Relaxed structures from a DFT study of TaH3(cyclo[CCHCHCHCH])Cp adsorbed on Si-terminated TaSi2(10-12)

They can include metastable forms and reference structures, such as a clean host or a free molecule. Learned potentials proposed many of the starting structures, and made any amorphous part.

A slab (C10H12Si80Ta37), relaxed in rev-vdW-DF2 with the first 60 atoms held:
139
Lattice="14.3049 0 0 -1.4219 14.2341 0 0 0 25" pbc="T T F"
Si 10.787 1.638 6
Si 6.519 2.264 6.038
Si -0.297 5.197 6
Si 9.74 5.822 6.038
Si 2.923 8.755 6
Si 12.961 9.381 6.038
Si 6.144 12.314 6
Si 1.877 12.939 6.038
Si 13.721 0.529 6.488
Si 2.636 4.087 6.488
Si 5.857 7.646 6.488
Si 9.078 11.204 6.488
Ta 8.317 0.564 6.88
Si 4.068 1.101 6.86
Ta 11.538 4.123 6.88
Si 7.289 4.66 6.86
Ta 0.454 7.681 6.88
Si 10.509 8.218 6.86
Ta 3.675 11.24 6.88
Si -0.575 11.777 6.86
Ta 0.257 3.004 7.31
Ta 3.478 6.563 7.31
Ta 6.698 10.121 7.31
Ta 9.919 13.68 7.31
Ta 1.67 0.107 7.74
Ta 4.891 3.665 7.74
Ta 8.112 7.224 7.74
Ta 11.332 10.782 7.74
Si 9.069 3.049 7.759
Si 12.289 6.607 7.759
Si 1.205 10.166 7.759
Si 4.426 13.724 7.759
Si 12.182 1.921 8.132
Si 1.098 5.48 8.132
Si 4.319 9.038 8.132
Si 7.539 12.597 8.132
Si 6.761 2.045 8.581
Si 2.493 2.671 8.62
Si 9.981 5.604 8.581
Si 5.714 6.229 8.62
Si 13.202 9.162 8.581
Si 8.935 9.788 8.62
Si 2.118 12.721 8.581
Si 12.156 13.346 8.62
Si 9.695 0.936 9.069
Si 12.915 4.494 9.069
Si 1.831 8.053 9.069
Si 5.052 11.611 9.069
Si 0.042 1.508 9.442
Si 3.263 5.067 9.442
Si 6.483 8.625 9.442
Si 9.704 12.184 9.442
Ta 4.291 0.971 9.461
Ta 7.512 4.53 9.461
Ta 10.733 8.088 9.461
Ta -0.351 11.647 9.461
Ta 10.536 3.411 9.891
Ta -0.548 6.97 9.891
Ta 2.672 10.528 9.891
Ta 5.893 14.087 9.891
Ta 11.954 0.516 10.296
Si 5.03 3.44 10.296
Ta 0.865 4.067 10.297
Si 8.275 7.026 10.325
Ta 4.09 7.64 10.307
Si 11.493 10.565 10.311
Ta 7.312 11.195 10.293
Si 0.407 14.122 10.31
Si 8.188 2.316 10.674
Si 11.395 5.867 10.726
Si 0.322 9.442 10.675
Si 3.537 13.004 10.691
Si 12.771 3.082 11.188
Si 5.891 6.007 11.236
Si 1.705 6.641 11.168
Si 4.909 10.209 11.17
Si 12.367 13.132 11.247
Si 8.132 13.758 11.165
Si 2.697 2.458 11.261
Si 9.148 9.583 11.293
Si 8.903 4.893 11.619
Si 5.642 1.358 11.704
Si 12.075 8.461 11.743
Si 1.019 12.042 11.704
Ta 0.279 1.405 12.025
Ta 3.506 4.966 12.033
Ta 6.711 8.535 12.01
Ta 9.938 12.105 12.016
Si 10.42 1.932 12.226
Si 13.659 5.465 12.196
Si 2.559 9.043 12.221
Si 5.749 12.607 12.209
Ta 6.545 3.774 12.33
Ta 3.329 0.232 12.38
Ta 13.01 10.902 12.373
Ta 9.705 7.313 12.483
Ta 7.906 0.921 12.81
Ta 0.08 8.052 12.794
Ta 3.273 11.606 12.84
Si 12.213 0.276 12.938
Si 1.137 3.827 12.942
Ta 11.13 4.519 12.946
Si 7.534 10.968 12.923
Si 4.354 7.389 12.96
Si 4.164 2.668 13.239
Si 7.381 6.259 13.238
Si 10.706 9.944 13.246
Si -0.489 13.342 13.234
Si 8.801 3.321 13.523
Si 12.804 2.657 13.591
Si 1.676 6.213 13.575
Si 4.883 9.769 13.578
Si 1.021 10.43 13.603
Si 8.147 13.369 13.574
Si 4.232 14.004 13.625
Si 12.186 6.876 13.68
H 9.933 5.976 13.804
C 10.297 8.651 14.524
H 8.133 8.913 14.834
H 10.915 4.799 14.92
H 7.417 6.112 14.918
C 9.048 8.379 15.087
C 11.326 7.759 15.221
Ta 9.09 5.241 15.397
H 12.108 8.333 15.745
H 9.469 2.209 16.004
H 6.916 3.097 15.955
C 10.508 6.91 16.173
C 9.136 7.418 16.161
C 9.098 3.11 16.487
C 7.742 3.57 16.481
H 8.476 7.527 17.023
H 11.006 6.619 17.099
C 9.857 4.001 17.298
C 7.669 4.735 17.29
H 10.923 3.931 17.496
H 6.778 5.328 17.475
C 8.972 4.997 17.791
H 9.249 5.83 18.43

A slab (C10H12Si80Ta37), relaxed in rev-vdW-DF2 with the first 60 atoms held:
139
Lattice="14.3049 0 0 -1.4219 14.2341 0 0 0 25" pbc="T T F"
Si 10.787 1.638 6
Si 6.519 2.264 6.038
Si -0.297 5.197 6
Si 9.74 5.822 6.038
Si 2.923 8.755 6
Si 12.961 9.381 6.038
Si 6.144 12.314 6
Si 1.877 12.939 6.038
Si 13.721 0.529 6.488
Si 2.636 4.087 6.488
Si 5.857 7.646 6.488
Si 9.078 11.204 6.488
Ta 8.317 0.564 6.88
Si 4.068 1.101 6.86
Ta 11.538 4.123 6.88
Si 7.289 4.66 6.86
Ta 0.454 7.681 6.88
Si 10.509 8.218 6.86
Ta 3.675 11.24 6.88
Si -0.575 11.777 6.86
Ta 0.257 3.004 7.31
Ta 3.478 6.563 7.31
Ta 6.698 10.121 7.31
Ta 9.919 13.68 7.31
Ta 1.67 0.107 7.74
Ta 4.891 3.665 7.74
Ta 8.112 7.224 7.74
Ta 11.332 10.782 7.74
Si 9.069 3.049 7.759
Si 12.289 6.607 7.759
Si 1.205 10.166 7.759
Si 4.426 13.724 7.759
Si 12.182 1.921 8.132
Si 1.098 5.48 8.132
Si 4.319 9.038 8.132
Si 7.539 12.597 8.132
Si 6.761 2.045 8.581
Si 2.493 2.671 8.62
Si 9.981 5.604 8.581
Si 5.714 6.229 8.62
Si 13.202 9.162 8.581
Si 8.935 9.788 8.62
Si 2.118 12.721 8.581
Si 12.156 13.346 8.62
Si 9.695 0.936 9.069
Si 12.915 4.494 9.069
Si 1.831 8.053 9.069
Si 5.052 11.611 9.069
Si 0.042 1.508 9.442
Si 3.263 5.067 9.442
Si 6.483 8.625 9.442
Si 9.704 12.184 9.442
Ta 4.291 0.971 9.461
Ta 7.512 4.53 9.461
Ta 10.733 8.088 9.461
Ta -0.351 11.647 9.461
Ta 10.536 3.411 9.891
Ta -0.548 6.97 9.891
Ta 2.672 10.528 9.891
Ta 5.893 14.087 9.891
Ta 11.954 0.522 10.293
Si 5.052 3.445 10.308
Ta 0.865 4.062 10.287
Si 8.257 7.002 10.3
Ta 4.09 7.629 10.296
Si 11.492 10.573 10.322
Ta 7.298 11.197 10.295
Si 0.406 14.122 10.314
Si 8.18 2.329 10.694
Si 11.403 5.884 10.705
Si 0.315 9.457 10.698
Si 3.532 13 10.692
Si 2.709 2.461 11.242
Si 12.763 3.087 11.173
Si 1.706 6.622 11.157
Si 9.119 9.58 11.225
Si 4.913 10.193 11.163
Si 8.128 13.758 11.168
Si 5.922 6.016 11.259
Si 12.336 13.119 11.298
Si 5.661 1.368 11.701
Si 8.87 4.92 11.715
Si 12.112 8.492 11.677
Si 0.972 12.021 11.78
Ta 0.273 1.44 12.003
Ta 3.516 4.955 12.022
Ta 6.726 8.526 12.021
Ta 9.924 12.075 12.017
Si 10.387 1.945 12.215
Si 13.64 5.479 12.214
Si 2.528 9.027 12.194
Si 5.757 12.601 12.205
Ta 3.347 0.236 12.363
Ta 6.546 3.789 12.384
Ta 9.74 7.363 12.358
Ta 12.943 10.887 12.484
Ta 7.911 0.923 12.835
Ta 11.133 4.473 12.849
Ta 0.081 8.012 12.803
Ta 3.26 11.591 12.834
Si 12.158 0.279 12.923
Si 1.131 3.809 12.93
Si 4.349 7.387 12.941
Si 7.545 10.95 12.942
Si 4.145 2.657 13.238
Si 7.377 6.227 13.236
Si -0.407 13.498 13.215
Si 10.625 9.761 13.277
Si 12.767 2.653 13.582
Si 8.867 3.332 13.636
Si 1.701 6.158 13.553
Si 12.022 6.924 13.57
Si 4.896 9.763 13.562
Si 8.117 13.332 13.575
Si 4.231 13.998 13.606
Si 1.048 10.371 13.67
H 0.01 8.232 14.684
C 12.699 11.712 14.747
H 11.151 9.61 14.946
H 12.024 7.913 14.974
Ta 13.048 9.505 15.139
C -0.616 12.793 15.09
H 10.507 11.73 15.163
C 11.481 12.205 15.281
H 0.432 12.533 15.298
C -1.298 13.772 15.904
C 11.673 13.416 15.994
H 0.587 0.438 16.31
H 10.887 13.985 16.491
H 0.579 7.595 16.783
H 1.142 10.236 16.948
C -0.139 8.391 16.965
C 0.158 9.787 17.044
H 12.236 7.278 17.203
C 12.771 8.225 17.184
C 13.247 10.473 17.325
C 12.199 9.514 17.398
H 13.138 11.547 17.459
H 11.152 9.722 17.599

A slab (C10H12Si80Ta37), relaxed in rev-vdW-DF2 with the first 60 atoms held:
139
Lattice="14.3049 0 0 -1.4219 14.2341 0 0 0 25" pbc="T T F"
Si 10.787 1.638 6
Si 6.519 2.264 6.038
Si -0.297 5.197 6
Si 9.74 5.822 6.038
Si 2.923 8.755 6
Si 12.961 9.381 6.038
Si 6.144 12.314 6
Si 1.877 12.939 6.038
Si 13.721 0.529 6.488
Si 2.636 4.087 6.488
Si 5.857 7.646 6.488
Si 9.078 11.204 6.488
Ta 8.317 0.564 6.88
Si 4.068 1.101 6.86
Ta 11.538 4.123 6.88
Si 7.289 4.66 6.86
Ta 0.454 7.681 6.88
Si 10.509 8.218 6.86
Ta 3.675 11.24 6.88
Si -0.575 11.777 6.86
Ta 0.257 3.004 7.31
Ta 3.478 6.563 7.31
Ta 6.698 10.121 7.31
Ta 9.919 13.68 7.31
Ta 1.67 0.107 7.74
Ta 4.891 3.665 7.74
Ta 8.112 7.224 7.74
Ta 11.332 10.782 7.74
Si 9.069 3.049 7.759
Si 12.289 6.607 7.759
Si 1.205 10.166 7.759
Si 4.426 13.724 7.759
Si 12.182 1.921 8.132
Si 1.098 5.48 8.132
Si 4.319 9.038 8.132
Si 7.539 12.597 8.132
Si 6.761 2.045 8.581
Si 2.493 2.671 8.62
Si 9.981 5.604 8.581
Si 5.714 6.229 8.62
Si 13.202 9.162 8.581
Si 8.935 9.788 8.62
Si 2.118 12.721 8.581
Si 12.156 13.346 8.62
Si 9.695 0.936 9.069
Si 12.915 4.494 9.069
Si 1.831 8.053 9.069
Si 5.052 11.611 9.069
Si 0.042 1.508 9.442
Si 3.263 5.067 9.442
Si 6.483 8.625 9.442
Si 9.704 12.184 9.442
Ta 4.291 0.971 9.461
Ta 7.512 4.53 9.461
Ta 10.733 8.088 9.461
Ta -0.351 11.647 9.461
Ta 10.536 3.411 9.891
Ta -0.548 6.97 9.891
Ta 2.672 10.528 9.891
Ta 5.893 14.087 9.891
Ta 11.948 0.513 10.296
Si 5.045 3.437 10.307
Ta 0.87 4.069 10.31
Si 8.283 7.009 10.33
Ta 4.087 7.638 10.302
Si 11.478 10.595 10.296
Ta 7.305 11.191 10.308
Si 0.403 14.122 10.308
Si 8.174 2.328 10.692
Si 11.389 5.851 10.71
Si 0.317 9.446 10.704
Si 3.532 13.008 10.695
Si 2.711 2.453 11.245
Si 12.778 3.074 11.193
Si 5.919 6.008 11.201
Si 1.704 6.643 11.154
Si 9.144 9.559 11.208
Si 4.913 10.208 11.177
Si 12.374 13.144 11.239
Si 8.127 13.761 11.178
Si 5.643 1.36 11.711
Si 8.864 4.928 11.704
Si 12.086 8.554 11.677
Si 0.998 12.042 11.709
Ta 0.292 1.402 12.022
Ta 3.517 4.966 12.018
Ta 6.716 8.532 12.023
Ta 9.944 12.102 12.004
Si 10.431 1.887 12.194
Si 13.721 5.416 12.169
Si 2.536 9.046 12.191
Si 5.757 12.59 12.193
Ta 3.318 0.232 12.384
Ta 6.532 3.792 12.381
Ta 12.973 10.927 12.379
Ta 9.713 7.379 12.547
Ta 7.9 0.885 12.825
Ta 3.254 11.585 12.83
Si 12.25 0.214 12.944
Ta 11.106 4.45 12.939
Si 4.37 7.381 12.941
Ta 0.065 8.03 12.868
Si 1.205 3.793 12.973
Si 7.588 10.911 12.961
Si 4.142 2.664 13.243
Si 7.241 6.248 13.216
Si 10.508 9.898 13.194
Si -0.504 13.344 13.245
Si 12.139 6.8 13.265
Si 8.826 3.201 13.528
Si 1.784 6.254 13.547
Si 12.733 2.552 13.585
Si 4.859 9.749 13.58
Si 0.992 10.447 13.62
Si 8.047 13.25 13.58
Si 4.219 13.973 13.607
H 9.825 5.657 14.094
H 9.921 7.652 14.58
H 11.483 4.735 14.906
C 12.868 7.383 14.928
H 11.829 9.327 15.416
Ta 10.85 6.356 15.494
H 8.084 4.925 15.623
H -0.488 5.437 15.563
C 12.278 8.403 15.779
C 13.327 6.364 15.858
C 8.791 5.369 16.32
H 8.111 7.5 16.398
C 8.807 6.732 16.724
H 10.131 3.653 16.841
C 9.873 4.703 16.956
C 12.667 8.15 17.126
C 13.295 6.907 17.176
C 9.872 6.895 17.659
C 10.526 5.646 17.803
H 12.459 8.802 17.973
H -0.637 6.407 18.068
H 10.135 7.82 18.162
H 11.38 5.44 18.44

A slab (C10H12Si80Ta37), relaxed in rev-vdW-DF2 with the first 60 atoms held:
139
Lattice="14.3049 0 0 -1.4219 14.2341 0 0 0 25" pbc="T T F"
Si 10.787 1.638 6
Si 6.519 2.264 6.038
Si -0.297 5.197 6
Si 9.74 5.822 6.038
Si 2.923 8.755 6
Si 12.961 9.381 6.038
Si 6.144 12.314 6
Si 1.877 12.939 6.038
Si 13.721 0.529 6.488
Si 2.636 4.087 6.488
Si 5.857 7.646 6.488
Si 9.078 11.204 6.488
Ta 8.317 0.564 6.88
Si 4.068 1.101 6.86
Ta 11.538 4.123 6.88
Si 7.289 4.66 6.86
Ta 0.454 7.681 6.88
Si 10.509 8.218 6.86
Ta 3.675 11.24 6.88
Si -0.575 11.777 6.86
Ta 0.257 3.004 7.31
Ta 3.478 6.563 7.31
Ta 6.698 10.121 7.31
Ta 9.919 13.68 7.31
Ta 1.67 0.107 7.74
Ta 4.891 3.665 7.74
Ta 8.112 7.224 7.74
Ta 11.332 10.782 7.74
Si 9.069 3.049 7.759
Si 12.289 6.607 7.759
Si 1.205 10.166 7.759
Si 4.426 13.724 7.759
Si 12.182 1.921 8.132
Si 1.098 5.48 8.132
Si 4.319 9.038 8.132
Si 7.539 12.597 8.132
Si 6.761 2.045 8.581
Si 2.493 2.671 8.62
Si 9.981 5.604 8.581
Si 5.714 6.229 8.62
Si 13.202 9.162 8.581
Si 8.935 9.788 8.62
Si 2.118 12.721 8.581
Si 12.156 13.346 8.62
Si 9.695 0.936 9.069
Si 12.915 4.494 9.069
Si 1.831 8.053 9.069
Si 5.052 11.611 9.069
Si 0.042 1.508 9.442
Si 3.263 5.067 9.442
Si 6.483 8.625 9.442
Si 9.704 12.184 9.442
Ta 4.291 0.971 9.461
Ta 7.512 4.53 9.461
Ta 10.733 8.088 9.461
Ta -0.351 11.647 9.461
Ta 10.536 3.411 9.891
Ta -0.548 6.97 9.891
Ta 2.672 10.528 9.891
Ta 5.893 14.087 9.891
Ta 11.954 0.523 10.307
Si 5.052 3.448 10.311
Ta 0.871 4.078 10.292
Si 8.27 7.005 10.31
Ta 4.09 7.633 10.296
Si 11.472 10.557 10.296
Ta 7.307 11.184 10.297
Si 0.412 14.143 10.325
Si 8.186 2.325 10.675
Si 11.401 5.887 10.691
Si 0.325 9.433 10.674
Si 3.531 12.984 10.726
Si 12.772 3.092 11.17
Si 5.925 6.015 11.247
Si 1.69 6.641 11.165
Si 4.907 10.199 11.188
Si 12.333 13.124 11.236
Si 8.147 13.758 11.169
Si 2.707 2.466 11.293
Si 9.138 9.575 11.261
Si 1.04 12.01 11.619
Si 5.634 1.344 11.743
Si 8.882 4.925 11.704
Si 12.084 8.475 11.704
Ta 0.27 1.418 12.01
Ta 3.496 4.988 12.016
Ta 6.72 8.523 12.025
Ta 9.947 12.083 12.033
Si 10.422 1.926 12.221
Si 13.612 5.49 12.209
Si 2.557 9.048 12.226
Si 5.795 12.582 12.197
Ta 12.987 10.891 12.33
Ta 6.569 3.785 12.373
Ta 9.77 7.349 12.38
Ta 3.263 0.196 12.483
Ta 7.943 0.935 12.794
Ta 11.137 4.489 12.84
Ta 0.042 8.038 12.81
Si 1.092 3.85 12.922
Si 4.35 7.393 12.938
Si 7.579 10.944 12.942
Ta 3.266 11.636 12.946
Si 12.217 0.272 12.96
Si 4.264 2.827 13.246
Si 7.375 6.226 13.234
Si 10.606 9.785 13.24
Si -0.483 13.377 13.236
Si 0.938 10.437 13.522
Si 12.747 2.652 13.578
Si 8.884 3.313 13.603
Si 1.704 6.251 13.574
Si 12.095 6.887 13.625
Si 4.941 9.775 13.591
Si 8.117 13.33 13.575
Si 4.322 13.993 13.682
H 2.068 13.093 13.803
C 3.854 1.535 14.524
H 1.69 1.798 14.828
H 3.047 11.917 14.921
H -0.451 13.233 14.917
C 2.604 1.263 15.084
C 4.881 0.642 15.222
Ta 1.219 12.359 15.395
H 5.662 1.215 15.747
H -0.95 10.205 15.94
H 1.609 9.33 16.01
C 2.689 0.303 16.157
C 2.638 14.028 16.173
C 1.228 10.23 16.488
C -0.13 10.684 16.471
H 2.027 0.411 17.018
H 3.134 13.735 17.1
C 1.977 11.126 17.303
C -0.214 11.85 17.276
H 3.042 11.061 17.51
H -1.11 12.44 17.454
C 1.083 12.12 17.787
H 1.352 12.955 18.426
